Relaxed structures: Fm-3m Ir(110) on Pm-3m FeCo(110)

1 cell of Ir(110) on 1 of FeCo(110), with [1-10] along [001]; the film is strained by +4.3% and +4.3% in the plane and −1.8% along its normal. The learned potential PET-MAD placed the film on the substrate, for up to three pairs of terminations. DFT then relaxed up to 6 Å on each side of the interface, with the rest of the substrate held and the rest of the film rigid, and the same atoms of each slab alone.

The interface (Co6Fe6Ir9), relaxed in r2SCAN+rVV10:
21
Lattice="2.8279 0 0 0 3.9993 0 0 0 35.84" pbc="T T F"
Co 1.414 0 6.746
Fe 0 2 6.746
Fe 0 0 8.746
Co 1.414 2 8.746
Co 1.414 0 10.746
Fe 0 2 10.746
Fe 0 0 12.73
Co 1.414 2 12.748
Co 1.414 0.001 14.704
Fe 0 2 14.777
Fe 0 0.001 16.651
Co 1.414 2.001 16.759
Ir 1.415 0.005 18.671
Ir 0.001 2.005 19.875
Ir 1.415 0.005 21.247
Ir 0.001 2.006 22.554
Ir 1.415 0.005 23.91
Ir 0 2.004 25.225
Ir 1.419 0.008 26.564
Ir 0.005 2.003 27.987
Ir 1.417 0.003 29.091

The strained slab of Fm-3m Ir(110) alone (Ir9), relaxed in r2SCAN+rVV10:
9
Lattice="2.8279 0 0 0 3.9993 0 0 0 24" pbc="T T F"
Ir 1.416 0.01 6.833
Ir 0.001 2.01 7.96
Ir 1.416 0.011 9.357
Ir 0.002 2.011 10.667
Ir 1.415 0.01 12.003
Ir 0 2.009 13.318
Ir 1.419 0.013 14.657
Ir 0.004 2.009 16.08
Ir 1.417 0.008 17.183
